Relaxed structures: P3121 AlPO4(0001) on R-3c Al2O3(0001)

2 cells of AlPO4(0001) on 2 of Al2O3(0001), with [2-1-10] along [1-210]; the film is strained by −2.9% and −2.9% in the plane and +1.4% along its normal. The learned potential PET-MAD placed the film on the substrate, for up to three pairs of terminations. DFT then relaxed up to 6 Å on each side of the interface, with the rest of the substrate held and the rest of the film rigid, and the same atoms of each slab alone.

The interface (44 Al, 96 O and 12 P atoms), relaxed in r2SCAN+rVV10:
152
Lattice="4.7491 0 0 0 8.2256 0 0 0 51.84" pbc="T T F"
Al 0.001 2.742 6.639
Al 2.375 6.855 6.639
O 3.249 0.062 6.832
O 0.804 1.268 6.832
O 3.071 2.781 6.831
O 0.875 4.175 6.832
O 3.178 5.381 6.832
O 0.697 6.894 6.831
Al 2.375 1.37 7.715
Al 0 5.483 7.715
Al 0 0 7.978
Al 2.375 4.112 7.978
O 1.637 0.089 8.979
O 3.853 1.371 8.98
O 1.634 2.649 8.978
O 4.012 4.202 8.979
O 1.478 5.484 8.98
O 4.009 6.762 8.978
Al 0 2.741 9.853
Al 2.375 6.854 9.853
Al 2.374 1.371 10.31
Al 0 5.484 10.31
O 0.727 1.482 11.156
O 3.295 2.742 11.156
O 0.727 4.001 11.156
O 3.102 5.595 11.156
O 0.92 6.855 11.156
O 3.102 8.114 11.156
Al 0 0 11.994
Al 2.375 4.113 11.994
Al 0 2.742 12.476
Al 2.375 6.855 12.476
O 1.454 0 13.315
O 4.022 1.26 13.315
O 1.647 2.853 13.315
O 3.829 4.113 13.315
O 1.647 5.372 13.315
O 4.022 6.966 13.315
Al 2.375 1.371 14.153
Al 0 5.484 14.153
Al 0 0 14.635
Al 2.375 4.113 14.635
O 3.102 0.111 15.473
O 0.92 1.371 15.473
O 3.102 2.631 15.473
O 0.727 4.224 15.473
O 3.295 5.484 15.473
O 0.727 6.743 15.473
Al 0 2.742 16.311
Al 2.375 6.855 16.311
Al 2.375 1.371 16.794
Al 0 5.484 16.794
O 4.022 1.482 17.632
O 1.454 2.742 17.632
O 4.022 4.001 17.632
O 1.647 5.595 17.632
O 3.829 6.855 17.632
O 1.647 8.114 17.632
Al 2.364 4.114 18.47
Al 0.005 8.223 18.468
Al 2.38 6.845 18.93
Al 0.003 2.764 18.987
O 3.312 8.222 19.732
O 0.745 1.302 19.823
O 3.072 2.826 19.83
O 0.936 4.122 19.841
O 3.115 5.381 19.772
O 0.76 6.975 19.794
Al 2.408 1.267 20.622
Al 4.732 5.564 20.716
Al 0.002 0.072 21.127
Al 2.469 4.126 21.078
O 1.595 0.164 21.93
O 3.77 1.342 21.913
O 4.025 4.312 21.89
O 4.011 6.861 21.888
O 1.51 5.448 22.015
O 1.803 3.003 22.479
Al 2.389 6.921 22.5
Al 0.561 4.176 23.013
Al 2.971 1.957 23.301
O 4.305 2.837 24.156
O 2.293 6.952 24.246
O 0.384 4.963 24.654
O 2.398 1.161 24.755
P 2 8.007 25.299
P 4.405 3.826 25.369
O 0.522 8.084 25.689
O 3.019 4.173 25.881
O 0.469 3.217 26.505
O 2.757 7.633 26.578
Al 4.395 7.675 27.137
Al 2.036 3.541 27.188
O 2.681 2.072 27.814
O 0.271 6.191 27.808
O 4.467 0.529 28.521
O 2.049 4.645 28.526
P 3.556 1.659 28.998
P 1.156 5.793 28.993
O 4.432 2.818 29.47
O 2.057 6.931 29.47
O 2.654 1.252 30.168
O 0.28 5.365 30.168
Al 4.4 3.901 30.837
Al 2.025 8.014 30.837
O 2.812 4.089 31.495
O 0.438 8.202 31.495
O 0.57 3.335 32.206
O 2.944 7.448 32.206
P 2.007 3.547 32.674
P 4.382 7.66 32.674
O 2.533 2.206 33.169
O 0.159 6.319 33.169
O 4.487 0.424 33.831
O 2.112 4.537 33.831
Al 3.508 1.676 34.514
Al 1.133 5.789 34.514
O 4.483 2.946 35.175
O 2.108 7.058 35.175
O 2.58 1.138 35.889
O 0.206 5.25 35.889
P 4.393 3.911 36.353
P 2.019 8.024 36.353
O 2.95 4.094 36.81
O 0.576 8.207 36.81
O 0.432 3.359 37.538
O 2.806 7.472 37.538
Al 2.024 3.563 38.19
Al 4.398 7.676 38.19
O 2.624 2.091 38.872
O 0.249 6.204 38.872
O 4.433 0.56 39.534
O 2.058 4.673 39.534
P 3.504 1.648 40.024
P 1.131 5.781 40.062
O 4.368 2.798 40.511
O 1.969 6.904 40.675
O 2.622 1.179 41.166
O 0.225 5.281 41.194
Al 4.354 3.826 41.892
Al 2.051 8.056 42.074
O 2.737 4.106 42.613
O 0.418 8.15 42.714
O 0.54 3.1 43.164
O 3.036 6.936 43.251
O 2.547 1.639 43.699
P 1.983 2.994 43.675
Al 2.171 5.443 43.832
O 0.509 5.96 43.872
P 4.542 7.355 43.88
O 2.164 3.981 44.865
O 4.362 7.941 45.195

The strained slab of P3121 AlPO4(0001) alone (12 Al, 48 O and 12 P atoms), relaxed in r2SCAN+rVV10:
72
Lattice="4.7491 0 0 0 8.2256 0 0 0 34.56" pbc="T T F"
O 2.054 7.72 6.617
O 4.53 3.52 6.939
P 2.179 0.123 7.915
O 2.881 1.529 7.917
Al 4.543 2.049 7.959
P 4.351 4.499 8.133
O 0.16 5.858 8.126
O 0.655 0.545 8.51
O 2.909 4.388 8.644
O 2.782 7.585 9.114
O 0.361 3.378 9.191
Al 4.431 7.649 9.715
Al 1.977 3.657 9.912
O 2.587 2.203 10.615
O 0.228 6.307 10.648
O 4.365 0.602 11.102
O 2.013 4.708 11.272
P 3.52 1.711 11.731
P 1.14 5.848 11.771
O 4.44 2.839 12.239
O 2.065 6.952 12.239
O 2.662 1.273 12.936
O 0.288 5.386 12.936
Al 4.408 3.922 13.605
Al 2.034 8.035 13.605
O 2.821 4.11 14.263
O 0.446 8.223 14.263
O 0.578 3.356 14.975
O 2.953 7.469 14.975
P 2.016 3.568 15.443
P 4.39 7.681 15.443
O 2.542 2.227 15.937
O 0.167 6.34 15.937
O 4.495 0.445 16.599
O 2.121 4.558 16.599
Al 3.516 1.697 17.282
Al 1.141 5.81 17.282
O 4.491 2.966 17.943
O 2.117 7.079 17.943
O 2.589 1.159 18.657
O 0.214 5.271 18.657
P 4.402 3.932 19.121
P 2.027 8.045 19.121
O 0.584 0.002 19.579
O 2.958 4.115 19.579
O 0.44 3.38 20.306
O 2.815 7.492 20.306
Al 2.032 3.584 20.958
Al 4.407 7.697 20.958
O 2.632 2.112 21.64
O 0.258 6.225 21.64
O 4.441 0.58 22.302
O 2.067 4.693 22.302
P 3.512 1.669 22.792
P 1.139 5.802 22.83
O 4.377 2.819 23.279
O 1.977 6.925 23.444
O 2.631 1.2 23.935
O 0.234 5.301 23.963
Al 4.363 3.847 24.66
Al 2.059 8.077 24.842
O 2.746 4.126 25.381
O 0.427 8.171 25.482
O 0.549 3.12 25.932
O 3.045 6.957 26.02
P 1.991 3.015 26.444
O 2.555 1.66 26.467
Al 2.179 5.464 26.601
O 0.517 5.98 26.641
P 4.55 7.376 26.648
O 2.172 4.001 27.634
O 4.37 7.961 27.963
